Relaxed structures from a DFT study of the aqueous cleavage of the Si-O bond of Si(NH2)3-OSiH3 (a cluster model of silicon oxynitride) by OH⁻; 3 further explicit waters

They can include metastable forms and fragments. Learned potentials proposed many of the starting structures.

The reactants' complex (16 H, 3 N, 5 O and 2 Si atoms, charge -1, singlet), relaxed in B3LYP-D4 in a continuum of water:
26
pbc="F F F"
N 0.487 -3.042 0.078
Si 0.602 -1.338 0.174
N 1.248 -0.798 -1.315
N 1.497 -0.54 1.413
O -0.954 -0.83 0.457
Si -2.445 -1.248 -0.125
O -0.65 1.325 -2.262
O -0.233 3.029 -0.294
O -1.248 1.774 1.772
O 2.147 2.167 0.486
H -1.137 0.857 1.465
H -0.043 -3.561 0.776
H 1.308 -1.427 -2.113
H 1.997 -0.109 -1.33
H 2.461 -0.845 1.55
H 1.048 -0.445 2.324
H -2.964 -2.42 0.621
H -2.368 -1.583 -1.567
H -3.349 -0.094 0.078
H 1.284 -3.589 -0.243
H -0.513 2.016 -1.538
H -0.076 0.579 -1.989
H -0.889 2.32 0.999
H -0.39 3.975 -0.422
H 1.913 1.274 0.825
H 1.267 2.552 0.181

The products' complex (16 H, 3 N, 5 O and 2 Si atoms, charge -1, singlet), relaxed in B3LYP-D4 in a continuum of water:
26
pbc="F F F"
N -1.96 0.064 -1.968
Si -1.028 -0.313 -0.212
N -0.066 -0.908 1.453
N -2.261 -1.491 0.113
O 2.469 -0.274 0.288
Si 3.757 -1.161 0.637
O 1.4 2.169 0.68
O -1.082 1.223 0.263
O 0.289 -0.804 -1.132
O -2.271 3.14 -0.983
H -2.909 0.431 -1.85
H -1.436 0.773 -2.486
H 0.928 -0.632 1.349
H -0.438 -0.466 2.296
H -1.801 2.377 -0.488
H -3.152 -1.483 -0.374
H 4.497 -1.648 -0.574
H 3.427 -2.398 1.423
H 4.777 -0.429 1.458
H 1.907 1.323 0.561
H -2.364 -1.91 1.034
H 0.456 1.873 0.536
H -0.072 -1.92 1.609
H 1.167 -0.68 -0.668
H -2.207 3.901 -0.389
H -2.027 -0.756 -2.577

An intermediate (16 H, 3 N, 5 O and 2 Si atoms, charge -1, singlet), relaxed in B3LYP-D4 in a continuum of water:
26
pbc="F F F"
N -1.782 -0.418 0.829
Si -0.174 0.924 0.695
N -1.194 2.018 1.564
N 0.794 -0.354 1.417
O 1.159 2.057 0.662
Si 2.103 2.536 -0.571
O -0.343 0.859 -0.964
O -0.456 -1.455 -2.17
O -1.59 -3.145 -0.609
O 1.802 -1.878 -0.797
H -1.611 -1.336 0.393
H -2.599 -0.027 0.353
H -2.061 1.762 2.025
H -0.808 2.881 1.932
H 1.631 -0.039 1.904
H 0.34 -1.076 1.972
H 2.736 1.405 -1.303
H 3.203 3.369 -0.008
H 1.384 3.378 -1.567
H -2.069 -0.605 1.794
H -0.867 -3.69 -0.266
H -0.44 -0.03 -1.438
H -1.149 -2.525 -1.297
H -0.55 -1.493 -3.132
H 1.024 -1.764 -1.414
H 1.517 -1.358 -0.003

An intermediate (16 H, 3 N, 5 O and 2 Si atoms, charge -1, singlet), relaxed in B3LYP-D4 in a continuum of water:
26
pbc="F F F"
N -0.625 0.93 1.136
Si 0.453 -0.483 1.013
N 1.387 -1.054 2.371
N 0.552 -1.307 -0.565
O 1.822 0.593 0.54
Si 2.214 1.627 -0.636
O -0.49 -0.171 -2.824
O -3.06 -1.27 -0.242
O -2.148 1.307 -1.154
O -0.928 -1.593 1.418
H 0.25 0.29 -3.245
H -0.166 1.814 1.348
H 2.2 -0.539 2.696
H 0.968 -1.609 3.11
H 0.122 -2.231 -0.579
H 1.508 -1.405 -0.906
H 3.466 2.351 -0.275
H 2.462 0.947 -1.942
H 1.162 2.656 -0.882
H -0.102 -0.572 -1.978
H -2.286 -1.412 0.366
H -2.885 -0.384 -0.622
H -1.603 0.902 -1.865
H -1.563 1.221 -0.343
H -1.289 -1.431 2.301
H -1.423 0.823 1.761
